Relaxed structures: YCu4Ga

In YCu4Ga, one Ga atom in 6 was replaced by Zn or In. All runs used one cell of 36 atoms, in which the atoms and the lattice relaxed.

YCu4Ga (Cmmm), relaxed in r2SCAN+D3(BJ)-ATM:
{"group": "Cmmm", "cell": {"a": 5.023, "b": 8.651, "c": 4.088}, "sites": [["Cu", "4f", 0.25, 0.25, 0.5], ["Cu", "4i", 0, 0.3309, 0], ["Ga", "2c", 0, 0.5, 0.5], ["Y", "2a", 0, 0, 0]]}

YCu4Ga (Cmmm), relaxed in HSE06:
{"group": "Cmmm", "cell": {"a": 5.096, "b": 8.751, "c": 4.166}, "sites": [["Cu", "4f", 0.25, 0.25, 0.5], ["Cu", "4i", 0, 0.333, 0], ["Ga", "2c", 0, 0.5, 0.5], ["Y", "2a", 0, 0, 0]]}

YCu4Ga (Cmmm), relaxed in HSEsol:
{"group": "Cmmm", "cell": {"a": 5.031, "b": 8.64, "c": 4.117}, "sites": [["Cu", "4f", 0.25, 0.25, 0.5], ["Cu", "4i", 0, 0.3327, 0], ["Ga", "2c", 0, 0.5, 0.5], ["Y", "2a", 0, 0, 0]]}

Zn substituting for Ga in YCu4Ga (Cmmm), 1 in 6, relaxed in r2SCAN:
{"group": "Cmmm", "cell": {"a": 8.691, "b": 15.125, "c": 8.2}, "sites": [["Cu", "4e", 0.25, 0.25, 0], ["Cu", "4f", 0.25, 0.25, 0.5], ["Cu", "8o", 0.169, 0, 0.2507], ["Cu", "8p", 0.2499, 0.4167, 0], ["Cu", "8q", 0.2495, 0.4172, 0.5], ["Cu", "16r", 0.1695, 0.3333, 0.2503], ["Ga", "2a", 0, 0, 0], ["Ga", "4i", 0, 0.3335, 0], ["Ga", "4j", 0, 0.3331, 0.5], ["Y", "4l", 0, 0.5, 0.2491], ["Y", "8n", 0, 0.1668, 0.2483], ["Zn", "2d", 0, 0, 0.5]]}

Zn substituting for Ga in YCu4Ga (Cmmm), 1 in 6, relaxed in PBEsol:
{"group": "Cmmm", "cell": {"a": 8.635, "b": 15.017, "c": 8.163}, "sites": [["Cu", "4e", 0.25, 0.25, 0], ["Cu", "4f", 0.25, 0.25, 0.5], ["Cu", "8o", 0.1692, 0, 0.2507], ["Cu", "8p", 0.2499, 0.4167, 0], ["Cu", "8q", 0.2495, 0.4172, 0.5], ["Cu", "16r", 0.1696, 0.3332, 0.2502], ["Ga", "2a", 0, 0, 0], ["Ga", "4i", 0, 0.3335, 0], ["Ga", "4j", 0, 0.3333, 0.5], ["Y", "4l", 0, 0.5, 0.2492], ["Y", "8n", 0, 0.1666, 0.2487], ["Zn", "2d", 0, 0, 0.5]]}

Zn substituting for Ga in YCu4Ga (Cmmm), 1 in 6, relaxed in r2SCAN+D3(BJ)-ATM:
{"group": "Cmmm", "cell": {"a": 8.655, "b": 15.056, "c": 8.172}, "sites": [["Cu", "4e", 0.25, 0.25, 0], ["Cu", "4f", 0.25, 0.25, 0.5], ["Cu", "8o", 0.169, 0, 0.2507], ["Cu", "8p", 0.2499, 0.4167, 0], ["Cu", "8q", 0.2496, 0.4172, 0.5], ["Cu", "16r", 0.1694, 0.3333, 0.2503], ["Ga", "2a", 0, 0, 0], ["Ga", "4i", 0, 0.3335, 0], ["Ga", "4j", 0, 0.3331, 0.5], ["Y", "4l", 0, 0.5, 0.2493], ["Y", "8n", 0, 0.1667, 0.2486], ["Zn", "2d", 0, 0, 0.5]]}

Zn substituting for Ga in YCu4Ga (Cmmm), 1 in 6, relaxed in HSE06:
{"group": "Cmmm", "cell": {"a": 8.761, "b": 15.273, "c": 8.335}, "sites": [["Cu", "4e", 0.25, 0.25, 0], ["Cu", "4f", 0.25, 0.25, 0.5], ["Cu", "8o", 0.1675, 0, 0.2502], ["Cu", "8p", 0.2497, 0.4166, 0], ["Cu", "8q", 0.2489, 0.4173, 0.5], ["Cu", "16r", 0.1674, 0.3332, 0.2503], ["Ga", "2a", 0, 0, 0], ["Ga", "4i", 0, 0.3334, 0], ["Ga", "4j", 0, 0.3329, 0.5], ["Y", "4l", 0, 0.5, 0.2493], ["Y", "8n", 0, 0.167, 0.2474], ["Zn", "2d", 0, 0, 0.5]]}

Zn substituting for Ga in YCu4Ga (Cmmm), 1 in 6, relaxed in HSEsol:
{"group": "Cmmm", "cell": {"a": 8.649, "b": 15.077, "c": 8.235}, "sites": [["Cu", "4e", 0.25, 0.25, 0], ["Cu", "4f", 0.25, 0.25, 0.5], ["Cu", "8o", 0.1677, 0, 0.2503], ["Cu", "8p", 0.2498, 0.4166, 0], ["Cu", "8q", 0.2489, 0.4173, 0.5], ["Cu", "16r", 0.1676, 0.3332, 0.2503], ["Ga", "2a", 0, 0, 0], ["Ga", "4i", 0, 0.3335, 0], ["Ga", "4j", 0, 0.3329, 0.5], ["Y", "4l", 0, 0.5, 0.2494], ["Y", "8n", 0, 0.1669, 0.2478], ["Zn", "2d", 0, 0, 0.5]]}

In substituting for Ga in YCu4Ga (Cmmm), 1 in 6, relaxed in r2SCAN:
{"group": "Cmmm", "cell": {"a": 8.786, "b": 15.109, "c": 8.247}, "sites": [["Cu", "4e", 0.25, 0.25, 0], ["Cu", "4f", 0.25, 0.25, 0.5], ["Cu", "8o", 0.1778, 0.5, 0.2541], ["Cu", "8p", 0.2386, 0.0834, 0], ["Cu", "8q", 0.2491, 0.0839, 0.5], ["Cu", "16r", 0.1698, 0.167, 0.2505], ["Ga", "2c", 0, 0.5, 0.5], ["Ga", "4i", 0, 0.1707, 0], ["Ga", "4j", 0, 0.1667, 0.5], ["In", "2b", 0, 0.5, 0], ["Y", "4k", 0, 0, 0.2504], ["Y", "8n", 0, 0.3327, 0.2562]]}

In substituting for Ga in YCu4Ga (Cmmm), 1 in 6, relaxed in PBEsol:
{"group": "Cmmm", "cell": {"a": 8.728, "b": 15.002, "c": 8.207}, "sites": [["Cu", "4e", 0.25, 0.25, 0], ["Cu", "4f", 0.25, 0.25, 0.5], ["Cu", "8o", 0.178, 0, 0.2462], ["Cu", "8p", 0.2493, 0.4161, 0], ["Cu", "8q", 0.2383, 0.4167, 0.5], ["Cu", "16r", 0.1699, 0.3329, 0.2494], ["Ga", "2a", 0, 0, 0], ["Ga", "4i", 0, 0.3333, 0], ["Ga", "4j", 0, 0.329, 0.5], ["In", "2d", 0, 0, 0.5], ["Y", "4l", 0, 0.5, 0.2497], ["Y", "8n", 0, 0.1672, 0.2439]]}

In substituting for Ga in YCu4Ga (Cmmm), 1 in 6, relaxed in r2SCAN+D3(BJ)-ATM:
{"group": "Cmmm", "cell": {"a": 8.747, "b": 15.042, "c": 8.22}, "sites": [["Cu", "4e", 0.25, 0.25, 0], ["Cu", "4f", 0.25, 0.25, 0.5], ["Cu", "8o", 0.1777, 0.5, 0.2541], ["Cu", "8p", 0.2386, 0.0834, 0], ["Cu", "8q", 0.2492, 0.0839, 0.5], ["Cu", "16r", 0.1697, 0.167, 0.2505], ["Ga", "2c", 0, 0.5, 0.5], ["Ga", "4i", 0, 0.1708, 0], ["Ga", "4j", 0, 0.1667, 0.5], ["In", "2b", 0, 0.5, 0], ["Y", "4k", 0, 0, 0.2504], ["Y", "8n", 0, 0.3327, 0.2561]]}

In substituting for Ga in YCu4Ga (Cmmm), 1 in 6, relaxed in HSE06:
{"group": "Cmmm", "cell": {"a": 8.842, "b": 15.263, "c": 8.38}, "sites": [["Cu", "4e", 0.25, 0.25, 0], ["Cu", "4f", 0.25, 0.25, 0.5], ["Cu", "8o", 0.1748, 0.5, 0.2543], ["Cu", "8p", 0.2389, 0.0834, 0], ["Cu", "8q", 0.249, 0.0839, 0.5], ["Cu", "16r", 0.1674, 0.167, 0.2505], ["Ga", "2c", 0, 0.5, 0.5], ["Ga", "4i", 0, 0.1707, 0], ["Ga", "4j", 0, 0.1669, 0.5], ["In", "2b", 0, 0.5, 0], ["Y", "4k", 0, 0, 0.2511], ["Y", "8n", 0, 0.3327, 0.2559]]}

In substituting for Ga in YCu4Ga (Cmmm), 1 in 6, relaxed in HSEsol:
{"group": "Cmmm", "cell": {"a": 8.729, "b": 15.067, "c": 8.28}, "sites": [["Cu", "4e", 0.25, 0.25, 0], ["Cu", "4f", 0.25, 0.25, 0.5], ["Cu", "8o", 0.1751, 0, 0.2458], ["Cu", "8p", 0.2491, 0.4161, 0], ["Cu", "8q", 0.239, 0.4166, 0.5], ["Cu", "16r", 0.1677, 0.333, 0.2494], ["Ga", "2a", 0, 0, 0], ["Ga", "4i", 0, 0.3332, 0], ["Ga", "4j", 0, 0.3294, 0.5], ["In", "2d", 0, 0, 0.5], ["Y", "4l", 0, 0.5, 0.2491], ["Y", "8n", 0, 0.1673, 0.2443]]}
